Relaxed structures: P-6m2 WN(10-10) on Pnma SrZrO3(010)

4 cells of WN(10-10) on 1 of SrZrO3(010), with [1-210] along [001]; the film is strained by +1.6% and +0.9% in the plane and −0.8% along its normal. The learned potential PET-MAD placed the film on the substrate, for up to three pairs of terminations. DFT then relaxed up to 6 Å on each side of the interface, with the rest of the substrate held and the rest of the film rigid, and the same atoms of each slab alone.

The interface (20 N, 30 O, 10 Sr, 20 W and 10 Zr atoms), relaxed in r2SCAN+rVV10:
90
Lattice="5.782 0 0 0 5.8258 0 0 0 44.8" pbc="T T F"
O 3.272 2.736 6.909
O 5.402 5.648 6.907
Sr 3.007 0.238 7.052
Sr 5.671 3.154 7.057
O 1.163 1.737 8.655
O 1.73 4.651 8.654
Zr 0.014 0.02 8.908
Zr 2.879 2.931 8.909
O 4.058 1.171 9.209
O 4.616 4.085 9.21
O 0.414 0.118 11.005
Sr 5.761 2.729 11.02
O 2.478 3.032 11.005
Sr 2.914 5.641 11.018
O 4.118 1.238 12.73
O 4.555 4.151 12.73
Zr 0 0 13.043
Zr 2.891 2.913 13.043
O 1.227 1.675 13.356
O 1.664 4.588 13.356
Sr 2.855 0.178 15.094
O 3.312 2.806 15.094
Sr 0.036 3.091 15.094
O 5.361 5.718 15.094
O 1.227 1.675 16.832
O 1.664 4.588 16.832
Zr 0 0 17.145
Zr 2.891 2.913 17.145
O 4.118 1.238 17.457
O 4.555 4.151 17.457
O 0.42 0.107 19.195
Sr 5.746 2.735 19.195
O 2.47 3.02 19.195
Sr 2.927 5.648 19.195
O 4.529 4.178 20.84
O 4.149 1.266 21.023
Zr 2.886 2.914 21.238
Zr 0.007 5.784 21.234
O 1.653 4.579 21.458
O 1.27 1.634 21.61
Sr 2.88 0.021 23.282
Sr 0.019 2.985 23.323
O 3.31 3.202 23.277
O 5.367 5.524 23.286
O 1.458 1.481 24.852
O 1.467 4.401 24.975
O 4.358 1.488 25.103
Zr 0.034 0.065 25.252
Zr 2.875 2.902 25.252
O 4.354 4.389 25.998
N 0.059 0.083 27.545
N 2.867 2.869 27.546
N 2.851 0.09 27.599
N 0.077 2.863 27.599
W 4.355 4.388 27.999
W 1.464 1.476 28.292
W 4.354 1.476 28.333
W 1.464 4.389 28.307
N 1.456 0.095 29.93
N 1.471 2.857 29.93
N 4.349 3.036 29.863
N 4.36 5.742 29.863
W 0.084 4.383 30.645
W 2.843 4.395 30.645
W 2.994 1.478 30.663
W 5.716 1.474 30.663
N 0.019 0.019 32.308
N 2.91 0.019 32.308
N 0.019 2.932 32.308
N 2.91 2.932 32.308
W 1.464 1.475 33.117
W 4.355 1.475 33.117
W 1.464 4.388 33.117
W 4.355 4.388 33.117
N 1.464 0.021 34.74
N 4.355 0.021 34.74
N 1.464 2.933 34.74
N 4.355 2.933 34.74
W 0.018 1.474 35.578
W 2.909 1.474 35.578
W 0.018 4.387 35.578
W 2.909 4.387 35.578
N 0.021 0.018 37.223
N 2.912 0.018 37.223
N 0.021 2.931 37.223
N 2.912 2.931 37.223
W 1.465 1.473 37.909
W 4.356 1.473 37.909
W 1.465 4.386 37.909
W 4.356 4.386 37.909

The strained slab of P-6m2 WN(10-10) alone (20 N and 20 W atoms), relaxed in r2SCAN+rVV10:
40
Lattice="5.782 0 0 0 5.8258 0 0 0 24" pbc="T T F"
N 0.009 0.023 6.808
N 2.9 0.022 6.808
N 0.009 2.936 6.808
N 2.9 2.935 6.808
W 1.462 1.479 7.509
W 4.353 1.479 7.509
W 1.462 4.392 7.509
W 4.353 4.392 7.509
N 1.454 0.022 9.152
N 4.344 0.023 9.152
N 1.454 2.936 9.152
N 4.344 2.935 9.152
W 0.007 1.479 9.915
W 2.896 1.48 9.915
W 0.005 4.392 9.915
W 2.898 4.393 9.915
N 0.01 0.022 11.565
N 2.901 0.022 11.565
N 0.01 2.935 11.565
N 2.901 2.935 11.565
W 1.456 1.478 12.374
W 4.347 1.478 12.374
W 1.456 4.391 12.374
W 4.347 4.391 12.374
N 1.456 0.024 13.998
N 4.347 0.024 13.998
N 1.456 2.936 13.998
N 4.347 2.936 13.998
W 0.009 1.477 14.835
W 2.9 1.477 14.835
W 0.009 4.39 14.835
W 2.9 4.39 14.835
N 0.012 0.021 16.48
N 2.903 0.021 16.48
N 0.012 2.933 16.48
N 2.903 2.933 16.48
W 1.457 1.476 17.167
W 4.348 1.476 17.167
W 1.457 4.389 17.167
W 4.348 4.389 17.167

The interface (20 N, 30 O, 10 Sr, 20 W and 10 Zr atoms), relaxed in r2SCAN+rVV10:
90
Lattice="5.782 0 0 0 5.8258 0 0 0 44.8" pbc="T T F"
O 4.189 1.306 6.799
O 4.484 4.22 6.793
Zr 5.714 0.023 7.071
Zr 2.957 2.938 7.071
O 1.35 1.535 7.294
O 1.542 4.449 7.296
Sr 2.829 0.134 8.915
Sr 0.061 3.045 8.913
O 3.302 2.832 9.025
O 5.373 5.742 9.024
O 1.225 1.672 10.751
O 1.665 4.585 10.752
Zr 2.884 2.901 11.083
Zr 0.005 5.813 11.083
O 4.118 1.238 11.382
O 4.555 4.151 11.382
O 0.42 0.107 13.12
Sr 5.746 2.735 13.12
O 2.47 3.02 13.12
Sr 2.927 5.648 13.12
O 4.118 1.238 14.857
O 4.555 4.151 14.857
Zr 0 0 15.17
Zr 2.891 2.913 15.17
O 1.227 1.675 15.483
O 1.664 4.588 15.483
Sr 2.855 0.178 17.221
O 3.312 2.806 17.221
Sr 0.036 3.091 17.221
O 5.361 5.718 17.221
O 1.227 1.675 18.959
O 1.664 4.588 18.959
Zr 0 0 19.272
Zr 2.891 2.913 19.272
O 4.118 1.238 19.585
O 4.555 4.151 19.585
O 0.383 0.082 21.324
Sr 5.758 2.729 21.329
O 2.505 2.996 21.324
Sr 2.912 5.642 21.328
O 4.092 1.183 23.168
O 4.575 4.096 23.168
Zr 2.867 2.884 23.388
Zr 0.018 5.797 23.388
O 1.181 1.684 23.573
O 1.703 4.596 23.574
Sr 2.898 0.122 25.306
Sr 5.77 3.035 25.305
O 3.047 2.782 25.465
O 5.616 5.697 25.465
N 1.453 1.271 27.422
N 1.416 4.18 27.423
N 4.293 1.262 27.507
W 2.896 2.755 27.493
N 4.356 4.18 27.507
W 5.756 5.667 27.494
W 5.767 2.694 28.429
W 2.872 5.607 28.429
N 2.871 1.159 30
N 5.77 1.252 29.982
N 5.771 4.072 30
N 2.873 4.165 29.982
W 1.416 2.66 30.744
W 4.345 2.66 30.744
W 1.444 5.573 30.743
W 4.298 5.574 30.745
N 1.43 1.2 32.36
N 4.321 1.2 32.36
N 1.43 4.112 32.36
N 4.321 4.112 32.36
W 2.876 2.656 33.169
W 5.766 2.656 33.169
W 2.876 5.569 33.169
W 5.766 5.569 33.169
N 2.876 1.201 34.793
N 5.767 1.201 34.793
N 2.876 4.114 34.793
N 5.767 4.114 34.793
W 1.429 2.655 35.63
W 4.32 2.655 35.63
W 1.429 5.568 35.63
W 4.32 5.568 35.63
N 1.432 1.198 37.275
N 4.323 1.198 37.275
N 1.432 4.111 37.275
N 4.323 4.111 37.275
W 2.877 2.654 37.962
W 5.768 2.654 37.962
W 2.877 5.567 37.962
W 5.768 5.567 37.962
